Relaxed structures: P-3m1 SnS2(0001) on P63mc GaN(0001)A

3 cells of SnS2(0001) on 4 of GaN(0001)A, with [01-10] along [11-20]; the film is strained by +0.3% and +0.3% in the plane and −0.1% along its normal. The learned potential PET-MAD placed the film on the substrate, for up to three pairs of terminations. DFT then relaxed up to 6 Å on each side of the interface, with the rest of the substrate held and the rest of the film rigid, and the same atoms of each slab alone.

The strained slab of P-3m1 SnS2(0001) alone (24 S and 12 Sn atoms), relaxed in r2SCAN+rVV10:
36
Lattice="6.3647 0 0 -3.1824 5.512 0 0 0 34.56" pbc="T T F"
S 2.412 1.468 6.944
S -0.769 3.304 6.942
S 2.413 5.143 6.944
Sn 0.292 1.468 8.403
Sn 3.475 3.305 8.403
Sn 0.291 5.143 8.403
S 4.534 1.468 9.862
S 1.351 3.306 9.863
S -1.83 5.142 9.863
S 2.411 1.466 12.859
S -0.771 3.303 12.859
S 2.411 5.14 12.859
Sn 0.288 1.466 14.32
Sn 3.47 3.304 14.32
Sn 0.288 5.141 14.32
S 4.529 1.466 15.78
S 1.346 3.303 15.78
S -1.836 5.141 15.78
S 2.411 1.466 18.781
S -0.771 3.303 18.781
S 2.411 5.14 18.781
Sn 0.288 1.466 20.242
Sn 3.47 3.304 20.242
Sn 0.288 5.141 20.242
S 4.529 1.466 21.702
S 1.346 3.303 21.702
S -1.836 5.141 21.702
S 2.409 1.472 24.697
S -0.774 3.309 24.697
S 2.409 5.147 24.697
Sn 0.288 1.473 26.157
Sn 3.47 3.311 26.157
Sn 0.288 5.148 26.157
S 4.529 1.473 27.617
S 1.347 3.31 27.617
S -1.836 5.148 27.617

The interface (36 Ga, 36 N, 24 S and 12 Sn atoms), relaxed in r2SCAN+rVV10:
108
Lattice="6.3647 0 0 -3.1824 5.512 0 0 0 60.48" pbc="T T F"
Ga 3.207 3.675 7.121
N 3.183 3.672 9.054
N 1.587 0.918 9.201
N 4.774 0.918 9.2
N -0.002 3.671 9.201
Ga -0.001 1.836 9.594
Ga 3.182 1.805 9.646
Ga -1.565 4.608 9.647
Ga 1.565 4.607 9.644
N 0.001 1.837 11.658
N 3.183 1.847 11.654
N -1.599 4.588 11.655
N 1.6 4.588 11.653
Ga 1.589 0.92 12.227
Ga 4.778 0.92 12.226
Ga 0.001 3.671 12.226
Ga 3.183 3.675 12.251
N 1.591 0.919 14.21
N 4.774 0.919 14.21
N 0 3.675 14.21
N 3.182 3.675 14.21
Ga 0 1.837 14.849
Ga 3.182 1.837 14.849
Ga -1.591 4.593 14.849
Ga 1.591 4.593 14.849
N 0 1.837 16.801
N 3.182 1.837 16.801
N -1.591 4.593 16.801
N 1.591 4.593 16.801
Ga 1.591 0.919 17.44
Ga 4.774 0.919 17.44
Ga 0 3.675 17.44
Ga 3.182 3.675 17.44
N 1.591 0.919 19.393
N 4.774 0.919 19.393
N 0 3.675 19.393
N 3.182 3.675 19.393
Ga 0 1.837 20.032
Ga 3.182 1.837 20.032
Ga -1.591 4.593 20.032
Ga 1.591 4.593 20.032
N 0 1.837 21.984
N 3.182 1.837 21.984
N -1.591 4.593 21.984
N 1.591 4.593 21.984
Ga 1.591 0.919 22.623
Ga 4.774 0.919 22.623
Ga 0 3.675 22.623
Ga 3.182 3.675 22.623
N 1.591 0.919 24.576
N 4.774 0.919 24.576
N 0 3.675 24.576
N 3.182 3.675 24.576
Ga 0 1.837 25.215
Ga 3.182 1.837 25.215
Ga -1.591 4.593 25.215
Ga 1.591 4.593 25.215
N 3.192 1.815 27.167
N 0.011 1.856 27.167
N -1.616 4.593 27.167
N 1.59 4.592 27.156
Ga 1.589 0.917 27.754
Ga 4.802 0.898 27.826
Ga 0.001 3.71 27.827
Ga 3.149 3.657 27.826
N 4.855 0.97 29.746
N 3.185 3.571 29.746
N -0.092 3.719 29.747
N 1.588 0.916 29.786
Ga 3.242 1.764 30.224
Ga 0.027 1.925 30.226
Ga -1.687 4.572 30.224
S 3.609 1.015 32.689
S 0.468 2.611 32.689
S -2.526 4.602 32.689
Sn 1.577 4.58 34.138
Sn 4.759 2.741 34.228
Sn 1.577 0.904 34.257
S 5.809 0.901 35.655
S 2.642 2.753 35.655
S -0.538 4.571 35.655
S 3.697 0.901 38.669
S 0.515 2.739 38.669
S 3.697 4.576 38.669
Sn 1.574 0.902 40.13
Sn 4.756 2.74 40.13
Sn 1.574 4.577 40.13
S 5.815 0.902 41.59
S 2.632 2.739 41.59
S -0.55 4.577 41.59
S 3.697 0.901 44.592
S 0.515 2.739 44.592
S 3.697 4.576 44.592
Sn 1.574 0.902 46.052
Sn 4.756 2.74 46.052
Sn 1.574 4.577 46.052
S 5.815 0.902 47.513
S 2.632 2.739 47.513
S -0.55 4.577 47.513
S 3.695 0.908 50.508
S 0.512 2.745 50.508
S 3.695 4.582 50.508
Sn 1.574 0.909 51.967
Sn 4.756 2.746 51.967
Sn 1.574 4.584 51.967
S 5.815 0.909 53.428
S 2.633 2.746 53.428
S -0.55 4.583 53.428
